Relaxed structures from a DFT study of interstitial F at the coincidence interface of Al-terminated θ-CuAl2(001) with O-terminated α-quartz SiO2(0001)

They can include metastable forms and reference structures, such as a clean host or a free molecule. Learned potentials proposed many of the starting structures, and made any amorphous part.

A periodic cell (Al60Cu30FO60Si25), relaxed in r2SCAN with the first 33 atoms held:
176
Lattice="6.0007 6.0007 0 -12.0015 6.0007 0 0.1169 0.6609 22.6178" pbc="T T T"
Al 0.619 3.66 0.053
Al -5.55 5.508 0.087
Al 3.239 3.536 0.199
Al -7.924 4.222 0.271
Cu -5.971 8.107 0.367
Cu 0.267 1.267 0.821
Al 4.254 6.035 0.824
Al -0.19 6.169 0.822
Cu -5.81 2.96 0.87
Al -7.875 6.956 1.012
Cu -3.74 4.125 1.244
Al -4.161 9.247 1.242
Si 0.973 8.276 19.82
Si -8.948 5.575 20.029
Si -3.844 6.82 20.084
Si -0.735 3.488 20.204
Si -7.188 10.127 20.227
O -0.461 8.734 20.315
O -10.153 6.341 20.795
O -2.442 6.659 20.939
O -5.091 6.608 21.023
O 2.003 7.923 21.016
O -8.457 9.69 21.11
O -2.273 10.514 21.092
O 0.512 3.317 21.195
O -2.027 3.926 21.155
Al -1.923 8.589 21.187
O -5.868 10.186 21.176
Cu -9.641 8.009 22.038
Al -5.25 11.638 22.083
Al -3.192 2.905 22.272
Al -2.028 5.475 22.258
Cu 2.129 6.307 22.436
Cu -2.005 7.809 1.093
Cu -9.87 5.681 1.405
Cu -1.143 3.59 1.748
Cu -4.204 6.75 1.764
Cu 1.934 7.036 1.805
Cu -7.154 9.693 1.962
Al -2.232 5.659 2.858
Al 0.855 4.786 2.971
Al -5.186 4.768 3.108
Al -6.132 7.694 3.116
Al -0.211 7.722 3.11
Al -0.263 1.634 3.164
Al 2.76 2.846 3.232
Al -3.198 2.838 3.259
Al 3.804 5.636 3.343
Al -8.087 5.744 3.296
Al -3.003 8.567 3.342
Al -5.033 10.51 3.392
Cu -7.092 3.729 4.243
Cu -1.108 3.744 4.232
Cu -10.182 6.705 4.184
Cu 1.829 6.739 4.275
Cu -4.153 6.688 4.36
Cu -7.134 9.678 4.438
Al -0.166 5.757 5.425
Al -2.069 1.676 5.493
Al 0.917 2.71 5.482
Al -5.056 2.795 5.456
Al -3.133 4.711 5.468
Al -6.177 5.777 5.499
Al -8.141 7.661 5.53
Al -3.186 10.631 5.527
Al 2.768 4.636 5.635
Al -2.084 7.595 5.595
Al -5.109 8.728 5.612
Al -6.197 11.765 5.566
Cu -1.103 3.732 6.616
Cu -1.122 9.701 6.6
Cu -10.131 6.659 6.71
Cu 1.9 6.74 6.716
Cu -4.161 6.714 6.819
Cu -7.186 9.701 6.883
Al -7.924 5.808 7.749
Al -0.18 7.581 7.72
Al -3.111 2.781 7.796
Al -5.034 4.629 7.797
Al 0.84 4.8 7.876
Al -2.172 5.711 7.944
Al 3.945 5.86 7.939
Al -9.342 8.797 7.877
Al -5.108 10.607 7.887
Al -0.055 1.705 7.987
Al -3.134 8.701 7.952
Al -6.071 7.792 8.086
Cu -0.973 9.579 8.902
Cu -1.164 3.733 8.992
Cu -9.978 6.417 9.122
Cu 1.993 6.868 9.209
Cu -4.151 6.754 9.406
Cu -7.184 9.925 9.397
Al -8.102 7.734 9.931
Al -8.526 4.729 10.19
Al -5.737 5.161 10.34
Al 0.502 8.344 10.342
Al 0.718 4.054 10.414
Al -2.151 7.904 10.402
Al -2.405 2.442 10.539
Al -5.492 11.175 10.603
Al -1.722 5.284 10.824
Al 3.348 5.56 10.763
Al -5.574 8.246 10.803
Al 1.519 1.787 11.034
F -7.247 5.582 11.261
O -2.522 9.439 11.54
O -5.251 3.797 11.555
O 4.137 7.112 11.708
O -8.793 7.705 11.704
O -4.968 9.77 11.711
O -2.703 3.941 11.771
O -0.167 5.018 11.785
O -11.409 6.489 11.953
O 2.351 5.321 12.198
O -6.288 7.704 12.335
Si -4.074 4.086 12.661
Si -3.67 9.519 12.689
Si -0.721 0.862 12.863
Si 0.941 5.431 12.924
Si -7.743 7.87 12.952
O -4.296 5.577 13.224
O -3.585 8.113 13.44
O 0.485 6.879 13.524
O -0.462 2.222 13.647
O -8.052 9.315 13.603
O -3.596 10.757 13.69
O -4.102 3.03 13.866
O 5.067 5.644 13.879
O 0.96 4.368 14.144
O -8.036 6.797 14.116
Si -3.881 6.757 14.255
Si 1.081 7.874 14.662
Si -7.401 10.31 14.676
Si 0.04 3.233 14.805
Si -8.794 5.585 14.83
O -2.527 6.274 14.993
O -5.037 7.081 15.325
O -1.269 3.937 15.402
O -6.176 9.512 15.393
O -7.716 4.586 15.465
O 2.115 7.024 15.543
O -0.071 8.546 15.577
O 3.547 4.763 15.796
O 0.871 2.429 15.91
O -9.846 6.125 15.926
Si -2.002 5.195 16.085
Si -5.679 8.233 16.267
Si -0.874 9.648 16.458
Si 2.713 5.914 16.556
O -3.269 4.521 16.809
Si -10.493 7.289 16.856
O -0.979 5.99 17.045
O -6.879 7.486 17.051
O -5.848 4.579 17.283
O 1.511 5.136 17.319
O -4.552 8.791 17.283
O 3.7 6.751 17.511
O -1.934 8.944 17.473
O -11.673 6.649 17.754
O -9.348 7.965 17.783
Si -4.383 4.643 17.961
Si 0.213 5.709 18.114
Si -3.34 9.225 18.227
Si -7.827 7.799 18.334
Si 4.926 6.796 18.556
O -4.057 6.06 18.683
O -3.461 10.751 18.718
O 0.746 7.05 18.792
O -4.252 3.453 19.01
O -7.143 9.116 18.959
O -0.41 4.686 19.174
O -1.11 2.189 19.349
O -7.851 6.629 19.457
O 4.7 5.622 19.618
O -3.403 8.386 19.66

A slab (Al60Cu30FO60Si25, net moment 1.7 μB), relaxed in r2SCAN with the first 33 atoms held:
176
Lattice="6.0007 6.0007 0 -12.0015 6.0007 0 0 0 34.44" pbc="T T F"
Si 0.973 8.276 14.96
Si -8.948 5.575 15.169
Si -3.844 6.82 15.224
Si -0.735 3.488 15.343
Si -7.188 10.127 15.366
O -0.461 8.734 15.455
O -10.153 6.341 15.935
O -2.442 6.659 16.078
O 3.544 3.689 16.25
O -8.274 4.513 16.232
O -5.091 6.608 16.162
O 2.003 7.923 16.155
O 0.512 3.317 16.334
O -2.027 3.926 16.295
Al -1.923 8.589 16.326
O -5.868 10.186 16.315
Al -11.251 5.637 17.222
Cu -9.641 8.009 17.177
Al -3.192 2.905 17.411
Al -2.028 5.475 17.397
Cu 2.129 6.307 17.576
Al 0.736 4.32 17.81
Al -5.433 6.169 17.845
Al 3.356 4.197 17.956
Al -7.807 4.883 18.028
Cu -5.854 8.768 18.124
Cu 0.384 1.928 18.578
Cu -5.693 3.621 18.627
Al 4.371 6.695 18.581
Al -0.073 6.829 18.58
Al -7.758 7.617 18.769
Cu -3.624 4.786 19.001
Al -4.044 9.908 18.999
O -8.61 7.8 6.537
O -3.509 9.718 6.499
O -0.237 0.707 6.583
O -3.256 3.975 6.572
O 1.529 5.702 6.675
O -10.89 6.531 7.43
O -6.269 7.826 7.606
O -2.166 4.121 7.755
O 2.658 5.83 7.819
Si -4.078 9.254 7.904
Si -7.91 7.766 7.987
Si -3.75 4.031 8.112
O -5.755 9.097 8.08
Si -0.336 0.583 8.191
Si 1.131 5.42 8.217
O -3.461 7.806 8.328
O -4.453 5.331 8.736
O -4.354 2.748 8.835
O 0.849 3.962 8.793
O -8.236 6.417 8.815
O 5.192 5.301 8.976
O -8.243 8.995 8.996
O -0.692 1.842 9.115
O 0.283 6.513 9.059
O -3.826 10.296 9.144
Si -3.897 6.705 9.399
Si -0.033 3.112 9.843
Si -7.514 10.151 9.835
Si -8.955 5.436 9.857
Si 0.894 7.78 9.874
O -2.595 6.331 10.288
O -1.214 4.039 10.41
O -5.057 7.263 10.377
O 3.33 4.897 10.693
O -0.259 8.585 10.656
O -7.799 4.742 10.751
O -9.932 6.254 10.875
O 1.956 7.185 10.933
O -6.454 9.522 10.891
O 0.882 2.594 11.076
Si -1.941 5.211 11.225
Si -5.688 8.238 11.474
Si -6.91 3.722 11.591
Si 2.694 5.966 11.693
Si -10.467 7.372 11.905
O -3.111 4.445 12.044
O -0.889 5.975 12.184
O -6.728 7.335 12.336
O -5.744 4.555 12.351
O -4.513 8.783 12.454
O 1.603 5.12 12.566
O 3.801 6.695 12.609
O -1.879 9.011 12.705
O -9.255 7.946 12.834
O 0.412 0.737 12.903
Si -4.316 4.62 13.086
Si 0.266 5.691 13.271
Si -3.319 9.238 13.384
Si -7.781 7.762 13.475
Si -1.007 0.797 13.673
O -4.026 6.045 13.836
O -9.487 4.76 13.883
O 0.761 7.035 13.976
O -7.145 9.104 14.12
O -4.253 3.469 14.194
O -0.4 4.702 14.353
O -1.113 2.177 14.514
O -7.86 6.649 14.662
O 4.765 5.63 14.766
O -3.393 8.397 14.84
Cu -1.885 8.473 18.874
Cu -9.752 6.349 19.189
Cu -1.038 4.277 19.513
Cu -4.091 7.399 19.542
Cu 2.035 7.693 19.588
Cu -7.025 10.355 19.69
Al -2.122 6.314 20.636
Al 0.936 5.439 20.764
Al -0.204 2.295 20.893
Al 2.857 3.505 20.9
Al -5.125 5.414 20.867
Al -6.027 8.327 20.85
Al -0.109 8.402 20.88
Al -3.108 3.504 21.03
Al 3.89 6.312 21.068
Al -7.955 6.358 21.057
Al -2.889 9.225 21.112
Al -4.906 11.163 21.133
Cu -10.085 7.376 21.869
Cu -1.03 4.397 22.014
Cu 1.904 7.403 22.049
Cu -7 4.364 22.109
Cu -4.046 7.322 22.104
Cu -7.026 10.322 22.101
Al -0.11 0.422 23.232
Al 1.003 3.388 23.171
Al -3.067 5.325 23.247
Al -0.08 6.391 23.229
Al -8.035 8.293 23.203
Al -2.019 2.333 23.265
Al -4.988 3.443 23.301
Al -9.081 5.289 23.299
Al 2.865 5.284 23.306
Al -6.077 6.397 23.319
Al -4.995 9.364 23.313
Al -1.978 8.293 23.391
Cu -1.031 4.345 24.44
Cu -10.064 7.348 24.389
Cu -4.054 7.341 24.532
Cu 1.966 7.358 24.467
Cu -7.053 10.334 24.468
Cu -7.036 4.365 24.55
Al -0.086 2.287 25.574
Al 2.882 3.379 25.595
Al 1.007 5.299 25.623
Al -8.025 6.431 25.63
Al -1.958 6.393 25.579
Al 4.012 6.386 25.622
Al -0.089 8.277 25.607
Al -5.008 11.309 25.603
Al -3.094 3.417 25.661
Al -4.998 5.301 25.729
Al -6.122 8.309 25.67
Al -3.115 9.416 25.712
Cu -1.051 4.316 26.915
Cu -10.072 7.358 26.86
Cu 1.991 7.363 26.947
Cu -7.071 10.351 26.896
Cu -7.053 4.365 27.014
Cu -4.082 7.358 27.004
Al -1.816 2.135 27.799
Al -0.001 0.292 27.936
Al -5.034 3.347 27.85
Al 1.027 3.412 27.853
Al -9.163 5.323 27.887
Al 2.86 5.253 27.861
Al -2.996 5.38 27.853
Al -0.059 6.357 27.904
Al -6.292 6.572 27.861
Al -1.905 8.194 27.859
Al -8.127 8.394 27.937
Al -4.998 9.481 27.891
F -4 4.349 29.014

A slab (Al60Cu30FO60Si25, net moment 1.7 μB), relaxed in r2SCAN with the first 33 atoms held:
176
Lattice="6.0007 6.0007 0 -12.0015 6.0007 0 0 0 34.44" pbc="T T F"
Si 0.973 8.276 14.96
Si -8.948 5.575 15.169
Si -3.844 6.82 15.224
Si -0.735 3.488 15.343
Si -7.188 10.127 15.366
O -0.461 8.734 15.455
O -10.153 6.341 15.935
O -2.442 6.659 16.078
O 3.544 3.689 16.25
O -8.274 4.513 16.232
O -5.091 6.608 16.162
O 2.003 7.923 16.155
O 0.512 3.317 16.334
O -2.027 3.926 16.295
Al -1.923 8.589 16.326
O -5.868 10.186 16.315
Al -11.251 5.637 17.222
Cu -9.641 8.009 17.177
Al -3.192 2.905 17.411
Al -2.028 5.475 17.397
Cu 2.129 6.307 17.576
Al 0.736 4.32 17.81
Al -5.433 6.169 17.845
Al 3.356 4.197 17.956
Al -7.807 4.883 18.028
Cu -5.854 8.768 18.124
Cu 0.384 1.928 18.578
Cu -5.693 3.621 18.627
Al 4.371 6.695 18.581
Al -0.073 6.829 18.58
Al -7.758 7.617 18.769
Cu -3.624 4.786 19.001
Al -4.044 9.908 18.999
O -8.612 7.806 6.536
O -3.504 9.715 6.499
O -0.249 0.699 6.578
O -3.262 3.98 6.57
O 1.529 5.706 6.673
O -10.897 6.528 7.419
O -6.27 7.828 7.607
O -2.168 4.125 7.75
O 2.66 5.831 7.815
Si -4.078 9.253 7.902
Si -7.911 7.768 7.986
Si -3.751 4.032 8.112
O -5.755 9.101 8.074
Si -0.339 0.583 8.188
Si 1.133 5.421 8.215
O -3.463 7.804 8.326
O -4.455 5.329 8.741
O -4.351 2.747 8.833
O 0.85 3.963 8.789
O -8.242 6.419 8.811
O 5.196 5.303 8.982
O -8.242 8.998 8.995
O -0.692 1.845 9.109
O 0.285 6.513 9.06
O -3.824 10.293 9.144
Si -3.897 6.704 9.399
Si -0.032 3.113 9.84
Si -7.515 10.153 9.836
Si -8.956 5.436 9.855
Si 0.894 7.781 9.874
O -2.595 6.332 10.289
O -1.212 4.041 10.408
O -5.057 7.265 10.377
O -7.797 4.747 10.748
O 3.326 4.9 10.69
O -0.261 8.588 10.652
O -9.934 6.252 10.875
O 1.953 7.189 10.937
O -6.458 9.521 10.894
O 0.882 2.593 11.073
Si -1.94 5.211 11.225
Si -5.688 8.238 11.476
Si -6.909 3.725 11.588
Si 2.692 5.967 11.694
Si -10.467 7.372 11.903
O -3.109 4.445 12.044
O -0.888 5.976 12.184
O -5.742 4.555 12.348
O -6.726 7.333 12.338
O -4.513 8.785 12.454
O 1.603 5.119 12.566
O 3.802 6.694 12.608
O -1.879 9.013 12.703
O -9.254 7.945 12.831
O 0.413 0.739 12.903
Si -4.315 4.62 13.085
Si 0.266 5.691 13.271
Si -3.318 9.238 13.384
Si -7.781 7.762 13.475
Si -1.007 0.797 13.673
O -4.026 6.045 13.836
O -9.487 4.76 13.883
O 0.762 7.033 13.978
O -7.145 9.104 14.12
O -4.252 3.468 14.193
O -0.4 4.701 14.351
O -1.114 2.177 14.515
O -7.861 6.65 14.663
O 4.765 5.63 14.765
O -3.393 8.397 14.839
Cu -1.886 8.475 18.869
Cu -9.754 6.347 19.187
Cu -1.033 4.268 19.518
Cu -4.084 7.397 19.537
Cu 2.037 7.691 19.589
Cu -7.025 10.352 19.692
Al -2.113 6.312 20.631
Al 0.941 5.435 20.756
Al -6.02 8.331 20.844
Al -0.193 2.288 20.899
Al 2.862 3.502 20.913
Al -5.116 5.41 20.866
Al -0.106 8.388 20.879
Al -3.106 3.505 21.034
Al 3.898 6.3 21.068
Al -7.96 6.362 21.056
Al -2.889 9.226 21.114
Al -4.902 11.162 21.138
Cu -10.082 7.371 21.889
Cu -1.019 4.389 22.015
Cu 1.918 7.396 22.046
Cu -6.995 4.363 22.095
Cu -4.041 7.32 22.093
Cu -7.019 10.32 22.114
Al 1.006 3.376 23.189
Al -3.047 5.331 23.24
Al -0.069 6.386 23.231
Al -8.037 8.291 23.209
Al -0.098 0.414 23.255
Al -2 2.323 23.265
Al -4.986 3.429 23.286
Al -9.072 5.294 23.306
Al 2.878 5.282 23.313
Al -6.083 6.408 23.297
Al -4.988 9.364 23.314
Al -1.954 8.274 23.382
Cu -1.017 4.351 24.437
Cu -10.054 7.34 24.426
Cu -7.027 4.362 24.531
Cu -4.045 7.341 24.512
Cu 1.966 7.354 24.46
Cu -7.045 10.329 24.492
Al -0.087 2.291 25.607
Al -3.048 3.381 25.641
Al 2.861 3.403 25.558
Al -4.937 5.252 25.621
Al 0.996 5.32 25.638
Al -8.001 6.428 25.65
Al -1.969 6.382 25.643
Al 4.01 6.396 25.644
Al -5 11.305 25.627
Al -6.117 8.294 25.678
Al -0.071 8.292 25.673
Al -3.094 9.401 25.673
Cu -1.024 4.334 26.91
Cu -10.046 7.341 26.912
Cu 1.975 7.345 26.937
Cu -7.045 10.342 26.934
Cu -7.036 4.355 26.982
Cu -4.061 7.345 26.964
Al -9.163 5.244 27.847
Al -6.118 6.414 27.809
Al -0.102 0.404 27.882
Al -1.933 2.255 27.88
Al -4.915 3.443 27.886
Al 1.034 3.415 27.868
Al -3.084 5.266 27.889
Al 2.866 5.257 27.869
Al -0.09 6.391 27.913
Al -1.937 8.225 27.88
Al -8.163 8.452 27.885
Al -4.941 9.466 27.861
F -7.128 7.418 29.02

A slab (Al60Cu30FO60Si25, net moment 1.7 μB), relaxed in r2SCAN with the first 33 atoms held:
176
Lattice="6.0007 6.0007 0 -12.0015 6.0007 0 0 0 34.44" pbc="T T F"
Si 0.973 8.276 14.96
Si -8.948 5.575 15.169
Si -3.844 6.82 15.224
Si -0.735 3.488 15.343
Si -7.188 10.127 15.366
O -0.461 8.734 15.455
O -10.153 6.341 15.935
O -2.442 6.659 16.078
O 3.544 3.689 16.25
O -8.274 4.513 16.232
O -5.091 6.608 16.162
O 2.003 7.923 16.155
O 0.512 3.317 16.334
O -2.027 3.926 16.295
Al -1.923 8.589 16.326
O -5.868 10.186 16.315
Al -11.251 5.637 17.222
Cu -9.641 8.009 17.177
Al -3.192 2.905 17.411
Al -2.028 5.475 17.397
Cu 2.129 6.307 17.576
Al 0.736 4.32 17.81
Al -5.433 6.169 17.845
Al 3.356 4.197 17.956
Al -7.807 4.883 18.028
Cu -5.854 8.768 18.124
Cu 0.384 1.928 18.578
Cu -5.693 3.621 18.627
Al 4.371 6.695 18.581
Al -0.073 6.829 18.58
Al -7.758 7.617 18.769
Cu -3.624 4.786 19.001
Al -4.044 9.908 18.999
O -8.612 7.804 6.536
O -3.505 9.716 6.499
O -0.249 0.682 6.576
O -3.263 3.976 6.569
O 1.545 5.705 6.676
O -10.896 6.517 7.416
O -6.269 7.833 7.604
O -2.166 4.129 7.744
O 2.67 5.834 7.824
Si -4.077 9.254 7.904
Si -7.91 7.77 7.985
Si -3.746 4.032 8.112
O -5.754 9.102 8.079
Si -0.337 0.58 8.186
Si 1.14 5.425 8.217
O -3.461 7.806 8.329
O -4.452 5.331 8.737
O -4.339 2.749 8.843
O 0.856 3.968 8.793
O -8.239 6.422 8.812
O 5.199 5.307 8.992
O -8.241 9 8.993
O -0.687 1.85 9.097
O 0.289 6.518 9.054
O -3.821 10.296 9.145
Si -3.896 6.705 9.399
Si -0.031 3.115 9.837
Si -7.515 10.152 9.838
Si -8.953 5.438 9.856
Si 0.898 7.782 9.875
O -2.596 6.333 10.291
O -1.214 4.04 10.403
O -5.058 7.264 10.376
O -7.794 4.749 10.748
O 3.324 4.896 10.692
O -0.259 8.589 10.65
O -9.931 6.253 10.876
O 1.95 7.183 10.941
O -6.459 9.519 10.896
O 0.878 2.591 11.072
Si -1.939 5.21 11.224
Si -5.687 8.236 11.476
Si -6.907 3.725 11.587
Si 2.693 5.964 11.697
Si -10.466 7.373 11.903
O -3.105 4.444 12.047
O -0.883 5.972 12.18
O -5.739 4.555 12.347
O -6.724 7.332 12.339
O -4.511 8.783 12.452
O 1.607 5.116 12.573
O 3.806 6.692 12.606
O -1.877 9.014 12.702
O -9.253 7.948 12.83
O 0.416 0.739 12.905
Si -4.313 4.619 13.086
Si 0.267 5.689 13.272
Si -3.317 9.238 13.383
Si -7.78 7.763 13.474
Si -1.005 0.797 13.673
O -4.026 6.045 13.836
O -9.486 4.76 13.883
O 0.761 7.034 13.976
O -7.145 9.104 14.12
O -4.252 3.468 14.194
O -0.402 4.703 14.353
O -1.113 2.177 14.514
O -7.862 6.651 14.662
O 4.765 5.63 14.766
O -3.392 8.397 14.838
Cu -1.884 8.473 18.869
Cu -9.754 6.351 19.197
Cu -1.037 4.276 19.509
Cu -4.089 7.398 19.543
Cu 2.036 7.696 19.584
Cu -7.023 10.356 19.689
Al -2.118 6.322 20.63
Al 0.942 5.442 20.758
Al -6.02 8.337 20.849
Al -0.202 2.29 20.891
Al 2.866 3.503 20.908
Al -5.122 5.418 20.873
Al -0.107 8.406 20.877
Al -3.111 3.507 21.032
Al 3.892 6.303 21.066
Al -7.953 6.365 21.067
Al -2.878 9.222 21.112
Al -4.901 11.159 21.143
Cu -10.086 7.375 21.88
Cu -1.025 4.396 21.995
Cu 1.911 7.405 22.037
Cu -6.996 4.371 22.119
Cu -4.045 7.328 22.107
Cu -7.023 10.321 22.107
Al 1.004 3.389 23.179
Al -0.08 6.397 23.227
Al -8.037 8.3 23.228
Al -0.103 0.415 23.256
Al -2.011 2.327 23.262
Al -4.994 3.436 23.312
Al -9.077 5.289 23.319
Al -3.049 5.342 23.251
Al 2.871 5.287 23.316
Al -6.076 6.406 23.334
Al -4.99 9.371 23.326
Al -1.971 8.298 23.413
Cu -1.022 4.356 24.411
Cu -10.062 7.35 24.405
Cu -4.045 7.359 24.536
Cu 1.955 7.364 24.451
Cu -7.05 10.343 24.483
Cu -7.035 4.366 24.56
Al -0.096 2.303 25.582
Al -3.087 3.426 25.619
Al 2.88 3.392 25.614
Al 0.991 5.326 25.634
Al -8.018 6.429 25.646
Al -1.979 6.405 25.632
Al 3.994 6.406 25.633
Al -4.98 11.29 25.623
Al -4.989 5.316 25.721
Al -6.11 8.315 25.683
Al -0.093 8.311 25.693
Al -3.053 9.377 25.796
Cu -1.034 4.344 26.87
Cu -10.074 7.361 26.884
Cu 1.957 7.358 26.92
Cu -7.068 10.368 26.919
Cu -7.037 4.348 27.021
Cu -4.051 7.369 27.001
Al -0.195 6.472 27.849
Al -0.118 0.422 27.869
Al -1.961 2.289 27.863
Al 1.013 3.425 27.863
Al -4.888 3.467 27.905
Al -9.147 5.326 27.905
Al -3.043 5.305 27.921
Al 2.842 5.262 27.867
Al -6.207 6.508 27.9
Al -8.062 8.341 27.914
Al -4.993 9.493 27.902
Al -2.063 8.352 28.278
F -2.32 8.65 29.907

A slab (Al60Cu30FO60Si25, net moment 1.7 μB), relaxed in r2SCAN with the first 33 atoms held:
176
Lattice="6.0007 6.0007 0 -12.0015 6.0007 0 0 0 34.44" pbc="T T F"
Si 0.973 8.276 14.96
Si -8.948 5.575 15.169
Si -3.844 6.82 15.224
Si -0.735 3.488 15.343
Si -7.188 10.127 15.366
O -0.461 8.734 15.455
O -10.153 6.341 15.935
O -2.442 6.659 16.078
O 3.544 3.689 16.25
O -8.274 4.513 16.232
O -5.091 6.608 16.162
O 2.003 7.923 16.155
O 0.512 3.317 16.334
O -2.027 3.926 16.295
Al -1.923 8.589 16.326
O -5.868 10.186 16.315
Al -11.251 5.637 17.222
Cu -9.641 8.009 17.177
Al -3.192 2.905 17.411
Al -2.028 5.475 17.397
Cu 2.129 6.307 17.576
Al 0.736 4.32 17.81
Al -5.433 6.169 17.845
Al 3.356 4.197 17.956
Al -7.807 4.883 18.028
Cu -5.854 8.768 18.124
Cu 0.384 1.928 18.578
Cu -5.693 3.621 18.627
Al 4.371 6.695 18.581
Al -0.073 6.829 18.58
Al -7.758 7.617 18.769
Cu -3.624 4.786 19.001
Al -4.044 9.908 18.999
O -8.61 7.801 6.536
O -3.505 9.716 6.498
O -0.245 0.696 6.579
O -3.262 3.976 6.569
O 1.535 5.703 6.675
O -10.895 6.525 7.421
O -6.268 7.83 7.606
O -2.167 4.123 7.747
O 2.664 5.832 7.819
Si -4.077 9.255 7.903
Si -7.91 7.768 7.986
Si -3.749 4.032 8.111
O -5.754 9.101 8.078
Si -0.337 0.582 8.189
Si 1.137 5.421 8.216
O -3.46 7.807 8.329
O -4.451 5.332 8.737
O -4.35 2.749 8.836
O 0.853 3.963 8.792
O -8.236 6.421 8.816
O 5.198 5.304 8.985
O -8.242 9 8.993
O -0.69 1.846 9.107
O 0.288 6.514 9.058
O -3.823 10.297 9.143
Si -3.896 6.706 9.399
Si -0.031 3.114 9.84
Si -7.515 10.153 9.836
Si -8.954 5.438 9.857
Si 0.895 7.782 9.874
O -2.596 6.334 10.291
O -1.212 4.043 10.405
O -5.058 7.265 10.375
O 3.325 4.9 10.688
O -0.261 8.587 10.652
O -7.798 4.745 10.751
O -9.933 6.254 10.875
O 1.954 7.189 10.938
O -6.46 9.52 10.896
O 0.88 2.594 11.075
Si -1.939 5.211 11.225
Si -5.688 8.238 11.475
Si -6.909 3.723 11.589
Si 2.694 5.968 11.694
Si -10.466 7.373 11.904
O -3.107 4.444 12.046
O -0.886 5.975 12.183
O -5.74 4.554 12.347
O -6.723 7.332 12.339
O -4.512 8.785 12.452
O 1.605 5.12 12.567
O 3.806 6.694 12.605
O -1.877 9.012 12.704
O -9.252 7.947 12.831
O 0.416 0.739 12.906
Si -4.314 4.62 13.085
Si 0.267 5.69 13.271
Si -3.318 9.238 13.384
Si -7.78 7.762 13.475
Si -1.006 0.797 13.673
O -4.026 6.045 13.836
O -9.486 4.76 13.883
O 0.761 7.034 13.977
O -7.144 9.104 14.12
O -4.252 3.468 14.193
O -0.4 4.7 14.35
O -1.114 2.176 14.516
O -7.861 6.65 14.663
O 4.764 5.63 14.764
O -3.393 8.397 14.839
Cu -1.887 8.473 18.868
Cu -9.753 6.346 19.185
Cu -1.033 4.268 19.518
Cu -4.089 7.399 19.542
Cu 2.04 7.7 19.578
Cu -7.028 10.352 19.698
Al -2.116 6.314 20.629
Al 0.943 5.433 20.752
Al -0.182 2.291 20.904
Al 2.867 3.498 20.93
Al -5.124 5.416 20.861
Al -6.019 8.335 20.853
Al -0.105 8.393 20.875
Al -3.105 3.509 21.032
Al 3.907 6.299 21.073
Al -7.962 6.371 21.065
Al -2.889 9.219 21.113
Al -4.903 11.167 21.145
Cu -10.08 7.373 21.911
Cu -1.02 4.392 22.017
Cu 1.92 7.396 22.021
Cu -6.999 4.37 22.085
Cu -4.043 7.319 22.103
Cu -7.016 10.316 22.123
Al 1.003 3.382 23.213
Al -0.073 6.393 23.222
Al -8.036 8.296 23.249
Al -0.093 0.413 23.277
Al -2.002 2.328 23.262
Al -4.992 3.433 23.287
Al -9.077 5.3 23.32
Al -3.043 5.338 23.261
Al 2.881 5.272 23.321
Al -6.075 6.401 23.32
Al -4.986 9.363 23.334
Al -1.961 8.276 23.395
Cu -1.026 4.366 24.448
Cu -10.06 7.353 24.448
Cu 1.966 7.354 24.421
Cu -7.031 4.363 24.516
Cu -4.034 7.339 24.529
Cu -7.037 10.333 24.506
Al -0.09 2.316 25.625
Al -3.081 3.419 25.605
Al 1.014 5.31 25.61
Al 4.008 6.408 25.626
Al 2.904 3.383 25.653
Al -4.964 5.293 25.686
Al -8.004 6.423 25.656
Al -2.007 6.36 25.732
Al -6.087 8.3 25.7
Al -0.07 8.295 25.652
Al -3.089 9.408 25.695
Al -4.997 11.315 25.669
Cu -1.047 4.355 26.918
Cu -10.068 7.359 26.948
Cu 1.975 7.359 26.869
Cu -7.021 4.356 26.961
Cu -4.02 7.329 26.994
Cu -7.042 10.356 26.955
Al -4.846 3.492 27.849
Al -0.183 0.473 27.872
Al -2.025 2.336 27.902
Al 1.041 3.474 27.875
Al -9.109 5.282 27.909
Al 2.881 5.31 27.884
Al -0.026 6.388 27.908
Al -6.139 6.452 27.91
Al -1.871 8.243 27.883
Al -7.996 8.287 27.916
Al -4.939 9.442 27.916
Al -2.985 5.34 28.264
F -2.684 5.658 29.884
